Relaxed point defects in N8Zr7 (Fmm2)

Each is one defect in a periodic cell, named by the atoms that it adds and removes. Nearby atoms may have rearranged, and its site needn't be the most stable one. Unless it was free, the lattice is the bulk crystal's, which may come from another functional.

One interstitial H atom (HN32Zr28), relaxed in LDA with the lattice free:
61
Lattice="6.3858 0 6.3351 -6.3858 0 6.3351 0 -9.0502 -6.3351" pbc="T T T"
Zr 0.008 -6.895 -3.768
N -1.571 -6.812 -1.981
N 1.586 -6.812 -1.981
Zr 0.008 -6.881 -0.36
N 0.008 -4.66 -0.366
Zr -3.277 -6.79 -0.31
Zr 3.292 -6.79 -0.31
H 0.008 -0.002 0.654
N -1.599 -6.821 1.249
N 1.614 -6.821 1.249
Zr -1.567 -4.568 1.21
Zr 1.582 -4.568 1.21
N -4.696 -6.638 1.304
N 4.711 -6.638 1.304
N -1.675 -2.416 1.304
N 1.69 -2.416 1.304
Zr 0.008 -2.159 2.567
Zr -3.202 -6.883 2.797
Zr 3.217 -6.883 2.797
N -3.185 -4.527 2.839
N 0.008 -4.493 2.81
N 3.2 -4.527 2.839
Zr -3.169 -2.171 2.797
Zr 3.184 -2.171 2.797
Zr 0.008 -6.8 2.91
N 0.008 -0.002 2.894
Zr -1.601 -0.002 4.326
Zr 1.616 -0.002 4.326
N -1.648 -6.783 4.375
N 1.663 -6.783 4.375
Zr -4.806 -4.511 4.42
Zr -1.565 -4.543 4.42
Zr 1.58 -4.543 4.42
Zr 4.821 -4.511 4.42
N -4.723 -2.27 4.375
N 4.738 -2.27 4.375
N -1.571 -2.242 4.354
N 1.586 -2.242 4.354
N -3.185 -4.527 5.983
N 3.2 -4.527 5.983
N 0.008 -4.393 5.969
Zr -3.277 -2.263 6.025
Zr 3.292 -2.263 6.025
Zr 0.008 -2.173 5.975
N -3.133 -0.002 5.962
N 0.008 -0.002 5.966
N 3.148 -0.002 5.962
Zr -1.567 -4.485 7.545
Zr 1.582 -4.485 7.545
N -1.599 -2.233 7.584
N 1.614 -2.233 7.584
Zr -1.652 -0.002 7.59
Zr 1.668 -0.002 7.59
N 0.008 -4.561 9.145
Zr 0.008 -2.253 9.245
N -3.107 -0.002 9.244
N 0.008 -0.002 9.247
N 3.123 -0.002 9.244
Zr -1.519 -0.002 10.96
Zr 1.534 -0.002 10.96
N 0.008 -0.002 12.29
